Relaxed structures from a DFT study of Cl substituting for Al at the metastable form of the coincidence interface of NiAl(110) with N-terminated wurtzite AlN(000-1)

They can include metastable forms and reference structures, such as a clean host or a free molecule. Learned potentials proposed many of the starting structures, and made any amorphous part.

A slab (Al97ClN44Ni54, net moment 6.8 μB), relaxed in r2SCAN with the first 38 atoms held:
196
Lattice="0 8.0993 0 -11.4542 0 0 0 0 35.63" pbc="T T F"
N -9.821 0.411 13.834
N -4.625 1.876 13.835
N -7.736 2.589 13.781
N -10.871 3.323 13.76
N -2.55 4.084 13.802
N -5.661 4.83 13.828
N -8.753 5.549 13.825
N -0.423 6.28 13.809
N -3.589 7.029 13.772
N -6.723 7.764 13.758
N -1.492 1.144 13.863
Al -2.197 5.852 14.303
Al -3.248 0.661 14.429
Al -6.376 1.395 14.372
Al -9.485 2.189 14.405
Al -10.5 5.042 14.375
Al -5.342 6.616 14.374
Al -1.157 2.929 14.454
Al -4.289 3.638 14.496
Al -7.391 4.315 14.469
Al -8.442 7.317 14.474
Al -0.1 8.026 14.504
Ni -9.312 3.598 16.742
Ni -6.408 7.71 16.663
Ni -3.569 7.716 16.778
Al -7.868 1.613 16.922
Al -4.984 1.639 16.898
Al -2.144 1.629 16.937
Ni -6.478 3.649 16.888
Ni -0.73 3.635 16.87
Ni -3.63 3.664 16.94
Ni -9.245 7.667 16.92
Al -10.753 1.602 16.951
Al -10.72 5.675 17.004
Al -7.865 5.667 16.959
Al -5.024 5.658 16.972
Al -2.141 5.668 17.018
Ni -0.677 7.699 16.954
N -6.367 1.45 6.545
N -4.283 3.671 6.541
N -10.532 5.139 6.515
N -0.119 8.079 6.5
N -3.243 0.728 6.624
N -9.49 2.199 6.63
N -1.164 2.924 6.631
N -7.407 4.399 6.619
N -2.197 5.879 6.639
N -5.324 6.611 6.552
N -8.447 7.353 6.626
Al -9.891 0.412 6.948
Al -1.443 1.111 6.947
Al -4.662 1.941 6.921
Al -5.611 4.864 6.919
Al -0.391 6.337 6.904
Al -6.646 7.803 6.928
Al -7.696 2.593 6.962
Al -10.859 3.439 6.965
Al -2.587 4.093 6.974
Al -8.842 5.564 6.952
Al -3.629 7.044 6.977
N -9.813 0.405 8.892
N -1.506 1.153 8.892
N -4.601 1.864 8.895
N -7.755 2.628 8.901
N -10.869 3.333 8.91
N -2.522 4.093 8.912
N -5.671 4.809 8.892
N -8.77 5.562 8.896
N -0.459 6.295 8.902
N -3.558 7.034 8.92
N -6.716 7.764 8.903
Al -3.238 0.702 9.441
Al -6.358 1.428 9.38
Al -9.488 2.158 9.433
Al -1.162 2.898 9.439
Al -4.287 3.632 9.395
Al -7.402 4.382 9.434
Al -10.53 5.114 9.389
Al -2.183 5.85 9.442
Al -5.333 6.575 9.38
Al -8.447 7.32 9.431
Al -0.121 8.058 9.394
N -6.363 1.452 11.326
N -9.49 2.177 11.346
N -4.291 3.659 11.337
N -10.521 5.129 11.337
N -5.331 6.599 11.326
N -8.465 7.338 11.349
N -0.123 8.087 11.344
N -3.239 0.723 11.366
N -1.17 2.917 11.353
N -7.407 4.394 11.354
N -2.197 5.866 11.37
Al -6.712 7.788 11.837
Al -9.833 0.425 11.903
Al -1.494 1.164 11.92
Al -4.625 1.907 11.886
Al -7.742 2.629 11.862
Al -10.872 3.365 11.854
Al -2.551 4.099 11.882
Al -5.661 4.844 11.888
Al -8.776 5.579 11.893
Al -0.437 6.321 11.871
Al -3.59 7.057 11.851
Al -10.716 3.633 18.892
Al -7.885 3.632 18.89
Al -5.026 3.645 18.929
Al -2.145 3.646 18.927
Al -10.715 7.691 18.94
Al -7.832 7.694 18.892
Al -5.023 7.705 18.853
Al -2.169 7.702 18.912
Ni -9.284 1.592 18.954
Ni -6.432 1.636 18.953
Ni -3.598 1.638 18.976
Ni -0.718 1.614 18.977
Ni -9.267 5.667 18.99
Ni -6.446 5.653 18.994
Ni -3.607 5.678 18.97
Ni -0.7 5.671 18.976
Ni -9.29 3.642 20.929
Ni -0.703 3.641 20.935
Ni -6.433 7.689 20.933
Ni -3.599 7.697 20.931
Al -10.719 1.618 20.966
Al -7.862 1.614 20.972
Al -5.019 1.616 20.975
Al -2.155 1.619 20.973
Ni -6.446 3.641 20.965
Ni -3.589 3.645 20.969
Al -10.727 5.666 20.975
Al -7.862 5.668 20.987
Al -5.01 5.672 20.982
Al -2.153 5.671 20.974
Ni -9.278 7.692 20.964
Ni -0.714 7.696 20.961
Ni -9.285 1.607 22.998
Ni -6.439 1.632 23.002
Ni -3.601 1.619 22.994
Ni -0.701 1.612 22.967
Al -10.718 3.642 22.975
Al -7.877 3.64 22.988
Al -5.02 3.644 23
Al -2.14 3.644 22.974
Ni -9.289 5.676 22.986
Ni -6.431 5.653 22.994
Ni -3.591 5.663 23.006
Ni -0.717 5.675 22.989
Al -10.717 7.693 22.981
Al -7.846 7.696 23.005
Al -5.029 7.693 23.004
Al -2.163 7.692 22.978
Al -10.716 1.62 24.993
Al -7.855 1.619 25.027
Al -5.037 1.619 25.048
Al -2.143 1.62 24.95
Ni -9.271 3.64 25.048
Ni -3.594 3.646 25.002
Ni -0.692 3.645 24.996
Ni -6.467 3.651 25.038
Al -10.733 5.668 24.973
Al -7.85 5.677 24.992
Al -5.021 5.681 25.046
Al -2.161 5.673 25.012
Ni -3.615 7.7 25.027
Ni -0.691 7.693 24.986
Ni -9.269 7.694 25.05
Ni -6.455 7.712 25.115
Ni -0.733 1.625 26.93
Ni -9.303 5.696 26.9
Ni -9.291 1.6 26.98
Ni -3.525 1.6 26.956
Al -4.99 3.671 27.019
Al -2.14 3.657 26.971
Ni -6.499 5.648 26.99
Ni -0.671 5.67 26.989
Al -2.11 7.684 26.952
Ni -6.483 1.643 27.093
Al -10.686 3.64 27.069
Ni -3.592 5.695 27.075
Al -10.688 7.705 27.068
Al -7.919 3.626 27.205
Al -7.891 7.67 27.247
Al -5.064 7.658 27.165
Al -10.809 1.626 28.944
Ni -3.473 3.649 28.899
Ni -0.769 3.675 28.885
Ni -8.13 5.399 28.914
Ni -0.749 7.691 28.894
Ni -3.386 7.768 28.872
Al -4.887 1.625 28.989
Ni -6.244 3.569 28.957
Al -10.64 5.673 28.988
Al -2.112 5.686 29.113
Al -2.097 1.654 29.151
Cl -6.866 4.886 30.576

A slab (Al97ClN44Ni54, net moment 7.7 μB), relaxed in r2SCAN with the first 38 atoms held:
196
Lattice="0 8.0993 0 -11.4542 0 0 0 0 35.63" pbc="T T F"
N -9.821 0.411 13.834
N -4.625 1.876 13.835
N -7.736 2.589 13.781
N -10.871 3.323 13.76
N -2.55 4.084 13.802
N -5.661 4.83 13.828
N -8.753 5.549 13.825
N -0.423 6.28 13.809
N -3.589 7.029 13.772
N -6.723 7.764 13.758
N -1.492 1.144 13.863
Al -2.197 5.852 14.303
Al -3.248 0.661 14.429
Al -6.376 1.395 14.372
Al -9.485 2.189 14.405
Al -10.5 5.042 14.375
Al -5.342 6.616 14.374
Al -1.157 2.929 14.454
Al -4.289 3.638 14.496
Al -7.391 4.315 14.469
Al -8.442 7.317 14.474
Al -0.1 8.026 14.504
Ni -9.312 3.598 16.742
Ni -6.408 7.71 16.663
Ni -3.569 7.716 16.778
Al -7.868 1.613 16.922
Al -4.984 1.639 16.898
Al -2.144 1.629 16.937
Ni -6.478 3.649 16.888
Ni -0.73 3.635 16.87
Ni -3.63 3.664 16.94
Ni -9.245 7.667 16.92
Al -10.753 1.602 16.951
Al -10.72 5.675 17.004
Al -7.865 5.667 16.959
Al -5.024 5.658 16.972
Al -2.141 5.668 17.018
Ni -0.677 7.699 16.954
N -6.367 1.45 6.546
N -4.283 3.671 6.541
N -10.532 5.139 6.515
N -0.119 8.078 6.5
N -3.243 0.728 6.624
N -9.49 2.199 6.629
N -1.165 2.924 6.631
N -7.407 4.399 6.618
N -2.197 5.879 6.639
N -5.324 6.611 6.552
N -8.447 7.353 6.626
Al -9.89 0.412 6.948
Al -1.443 1.11 6.947
Al -4.662 1.942 6.921
Al -5.611 4.864 6.919
Al -0.391 6.337 6.904
Al -6.647 7.802 6.928
Al -7.696 2.593 6.961
Al -10.859 3.439 6.965
Al -2.588 4.093 6.973
Al -8.842 5.564 6.952
Al -3.629 7.045 6.976
N -9.813 0.405 8.892
N -1.506 1.153 8.892
N -4.601 1.864 8.894
N -7.755 2.628 8.901
N -10.869 3.333 8.91
N -2.522 4.093 8.911
N -5.671 4.809 8.892
N -8.77 5.562 8.895
N -0.459 6.295 8.902
N -3.558 7.034 8.92
N -6.716 7.764 8.903
Al -3.238 0.702 9.441
Al -6.358 1.427 9.38
Al -9.488 2.158 9.433
Al -1.162 2.898 9.439
Al -4.287 3.632 9.395
Al -7.402 4.382 9.434
Al -10.53 5.114 9.389
Al -2.183 5.85 9.442
Al -5.333 6.575 9.38
Al -8.447 7.32 9.43
Al -0.121 8.058 9.394
N -6.363 1.452 11.326
N -9.49 2.177 11.346
N -4.291 3.659 11.337
N -10.521 5.129 11.338
N -5.331 6.599 11.326
N -8.465 7.338 11.348
N -0.123 8.086 11.344
N -3.239 0.723 11.365
N -1.17 2.917 11.353
N -7.407 4.394 11.354
N -2.197 5.866 11.37
Al -6.712 7.788 11.837
Al -9.833 0.425 11.903
Al -1.493 1.164 11.92
Al -4.625 1.906 11.886
Al -7.742 2.629 11.862
Al -10.872 3.365 11.854
Al -2.551 4.099 11.882
Al -5.661 4.844 11.889
Al -8.776 5.579 11.893
Al -0.437 6.321 11.872
Al -3.59 7.057 11.851
Ni -9.285 1.591 18.949
Ni -6.434 1.634 18.948
Al -10.716 3.633 18.891
Al -7.886 3.632 18.89
Al -5.026 3.645 18.928
Al -2.144 3.646 18.924
Al -10.715 7.691 18.942
Al -7.835 7.693 18.894
Al -5.023 7.705 18.855
Al -2.168 7.701 18.915
Ni -3.596 1.637 18.98
Ni -0.718 1.614 18.977
Ni -9.269 5.665 18.987
Ni -6.447 5.655 18.993
Ni -3.607 5.677 18.971
Ni -0.699 5.671 18.975
Ni -9.295 3.64 20.927
Ni -0.703 3.643 20.932
Ni -6.437 7.693 20.935
Ni -3.598 7.7 20.938
Al -10.722 1.618 20.968
Al -7.867 1.616 20.966
Al -5.019 1.618 20.974
Al -2.15 1.619 20.974
Ni -6.447 3.643 20.96
Ni -3.586 3.648 20.962
Al -10.725 5.669 20.977
Al -7.868 5.669 20.988
Al -5.013 5.675 20.982
Al -2.148 5.675 20.974
Ni -9.281 7.691 20.975
Ni -0.71 7.697 20.967
Ni -9.29 1.617 22.998
Ni -6.45 1.631 22.992
Ni -3.588 1.621 22.991
Ni -0.704 1.612 22.98
Al -10.723 3.647 22.975
Al -7.884 3.646 22.976
Al -5.019 3.646 22.984
Al -2.13 3.647 22.971
Ni -9.3 5.682 23.005
Ni -6.444 5.662 22.998
Ni -3.583 5.67 22.992
Ni -0.701 5.683 22.99
Al -10.714 7.698 23
Al -7.859 7.699 23.007
Al -5.032 7.697 23.001
Al -2.153 7.695 22.992
Al -10.73 1.621 24.99
Al -7.861 1.603 25.039
Al -5.033 1.617 25.012
Al -2.13 1.614 24.983
Ni -3.578 3.642 24.973
Ni -0.679 3.646 25.014
Ni -9.282 3.651 25.016
Ni -6.484 3.653 24.998
Al -10.718 5.673 25.018
Al -7.863 5.69 25.011
Al -5.032 5.681 25.015
Al -2.145 5.677 24.987
Ni -3.618 7.699 25.028
Ni -0.664 7.694 25.032
Ni -9.278 7.697 25.067
Ni -6.475 7.702 25.087
Ni -9.369 1.63 26.918
Ni -3.552 1.593 26.966
Ni -0.675 1.604 27.022
Ni -6.412 1.689 27.008
Al -2.167 3.643 26.957
Al -4.988 3.65 26.954
Ni -6.466 5.619 26.994
Ni -9.264 5.655 26.959
Ni -3.588 5.698 26.994
Ni -0.719 5.669 26.991
Al -2.143 7.69 26.963
Al -10.686 3.649 27.084
Al -10.622 7.672 27.124
Al -5.143 7.695 27.117
Al -7.918 3.578 27.177
Ni -6.225 3.654 28.888
Ni -3.551 3.653 28.9
Ni -0.855 3.664 28.857
Ni -7.967 5.312 28.903
Ni -3.534 7.688 28.88
Ni -0.809 7.667 28.867
Al -4.955 1.614 29.027
Al -10.679 5.624 28.988
Al -2.166 1.614 29.135
Al -10.783 1.653 29.071
Al -5.029 5.696 29.056
Al -2.165 5.674 29.14
Cl -9.56 1.638 30.809

A slab (Al97ClN44Ni54, net moment 5.9 μB), relaxed in r2SCAN with the first 38 atoms held:
196
Lattice="0 8.0993 0 -11.4542 0 0 0 0 35.63" pbc="T T F"
N -9.821 0.411 13.834
N -4.625 1.876 13.835
N -7.736 2.589 13.781
N -10.871 3.323 13.76
N -2.55 4.084 13.802
N -5.661 4.83 13.828
N -8.753 5.549 13.825
N -0.423 6.28 13.809
N -3.589 7.029 13.772
N -6.723 7.764 13.758
N -1.492 1.144 13.863
Al -2.197 5.852 14.303
Al -3.248 0.661 14.429
Al -6.376 1.395 14.372
Al -9.485 2.189 14.405
Al -10.5 5.042 14.375
Al -5.342 6.616 14.374
Al -1.157 2.929 14.454
Al -4.289 3.638 14.496
Al -7.391 4.315 14.469
Al -8.442 7.317 14.474
Al -0.1 8.026 14.504
Ni -9.312 3.598 16.742
Ni -6.408 7.71 16.663
Ni -3.569 7.716 16.778
Al -7.868 1.613 16.922
Al -4.984 1.639 16.898
Al -2.144 1.629 16.937
Ni -6.478 3.649 16.888
Ni -0.73 3.635 16.87
Ni -3.63 3.664 16.94
Ni -9.245 7.667 16.92
Al -10.753 1.602 16.951
Al -10.72 5.675 17.004
Al -7.865 5.667 16.959
Al -5.024 5.658 16.972
Al -2.141 5.668 17.018
Ni -0.677 7.699 16.954
N -6.367 1.45 6.546
N -4.283 3.671 6.541
N -10.532 5.139 6.515
N -0.119 8.078 6.5
N -3.243 0.728 6.624
N -9.49 2.199 6.629
N -1.165 2.924 6.631
N -7.407 4.399 6.618
N -2.197 5.879 6.639
N -5.324 6.611 6.552
N -8.447 7.353 6.626
Al -9.89 0.412 6.948
Al -1.443 1.11 6.947
Al -4.662 1.942 6.921
Al -5.611 4.864 6.919
Al -0.391 6.337 6.904
Al -6.647 7.802 6.928
Al -7.696 2.593 6.961
Al -10.859 3.439 6.965
Al -2.588 4.093 6.973
Al -8.842 5.564 6.952
Al -3.629 7.045 6.976
N -9.813 0.405 8.892
N -1.506 1.153 8.892
N -4.601 1.864 8.894
N -7.755 2.628 8.901
N -10.869 3.333 8.91
N -2.522 4.093 8.911
N -5.671 4.809 8.892
N -8.77 5.562 8.895
N -0.459 6.295 8.902
N -3.558 7.034 8.92
N -6.716 7.764 8.903
Al -3.238 0.702 9.441
Al -6.358 1.427 9.38
Al -9.488 2.158 9.433
Al -1.162 2.898 9.439
Al -4.287 3.632 9.395
Al -7.402 4.382 9.434
Al -10.53 5.114 9.389
Al -2.183 5.85 9.442
Al -5.333 6.575 9.38
Al -8.447 7.32 9.43
Al -0.121 8.058 9.394
N -6.363 1.452 11.326
N -9.49 2.177 11.346
N -4.291 3.659 11.337
N -10.521 5.129 11.338
N -5.331 6.599 11.326
N -8.465 7.338 11.348
N -0.123 8.086 11.344
N -3.239 0.723 11.365
N -1.17 2.917 11.353
N -7.407 4.394 11.354
N -2.197 5.866 11.37
Al -6.712 7.788 11.837
Al -9.833 0.425 11.903
Al -1.493 1.164 11.92
Al -4.625 1.906 11.886
Al -7.742 2.629 11.862
Al -10.872 3.365 11.854
Al -2.551 4.099 11.882
Al -5.661 4.844 11.889
Al -8.776 5.579 11.893
Al -0.437 6.321 11.872
Al -3.59 7.057 11.851
Ni -9.285 1.591 18.949
Ni -6.434 1.634 18.948
Al -10.716 3.633 18.891
Al -7.886 3.632 18.89
Al -5.026 3.645 18.928
Al -2.144 3.646 18.924
Al -10.715 7.691 18.942
Al -7.835 7.693 18.894
Al -5.023 7.705 18.855
Al -2.168 7.701 18.915
Ni -3.596 1.637 18.98
Ni -0.718 1.614 18.977
Ni -9.269 5.665 18.987
Ni -6.447 5.655 18.993
Ni -3.607 5.677 18.971
Ni -0.699 5.671 18.975
Ni -9.295 3.64 20.927
Ni -0.703 3.643 20.932
Ni -6.437 7.693 20.935
Ni -3.598 7.7 20.938
Al -10.722 1.618 20.968
Al -7.867 1.616 20.966
Al -5.019 1.618 20.974
Al -2.15 1.619 20.974
Ni -6.447 3.643 20.96
Ni -3.586 3.648 20.962
Al -10.725 5.669 20.977
Al -7.868 5.669 20.988
Al -5.013 5.675 20.982
Al -2.148 5.675 20.974
Ni -9.281 7.691 20.975
Ni -0.71 7.697 20.967
Ni -9.29 1.617 22.998
Ni -6.45 1.631 22.992
Ni -3.588 1.621 22.991
Ni -0.704 1.612 22.98
Al -10.723 3.647 22.975
Al -7.884 3.646 22.976
Al -5.019 3.646 22.984
Al -2.13 3.647 22.971
Ni -9.3 5.682 23.005
Ni -6.444 5.662 22.998
Ni -3.583 5.67 22.992
Ni -0.701 5.683 22.99
Al -10.714 7.698 23
Al -7.859 7.699 23.007
Al -5.032 7.697 23.001
Al -2.153 7.695 22.992
Al -10.73 1.621 24.99
Al -7.861 1.603 25.039
Al -5.033 1.617 25.012
Al -2.13 1.614 24.983
Ni -3.578 3.642 24.973
Ni -0.679 3.646 25.014
Ni -9.282 3.651 25.016
Ni -6.484 3.653 24.998
Al -10.718 5.673 25.018
Al -7.863 5.69 25.011
Al -5.032 5.681 25.015
Al -2.145 5.677 24.987
Ni -3.618 7.699 25.028
Ni -0.664 7.694 25.032
Ni -9.278 7.697 25.067
Ni -6.475 7.702 25.087
Ni -9.369 1.63 26.918
Ni -3.552 1.593 26.966
Ni -0.675 1.604 27.022
Ni -6.412 1.689 27.008
Al -2.167 3.643 26.957
Al -4.988 3.65 26.954
Ni -6.466 5.619 26.994
Ni -9.264 5.655 26.959
Ni -3.588 5.698 26.994
Ni -0.719 5.669 26.991
Al -2.143 7.69 26.963
Al -10.686 3.649 27.084
Al -10.622 7.672 27.124
Al -5.143 7.695 27.117
Al -7.918 3.578 27.177
Ni -6.225 3.654 28.888
Ni -3.551 3.653 28.9
Ni -0.855 3.664 28.857
Ni -7.967 5.312 28.903
Ni -3.534 7.688 28.88
Ni -0.809 7.667 28.867
Al -4.955 1.614 29.027
Al -10.679 5.624 28.988
Al -2.166 1.614 29.135
Al -10.783 1.653 29.071
Al -5.029 5.696 29.056
Al -2.165 5.674 29.14
Cl -9.56 1.638 30.809
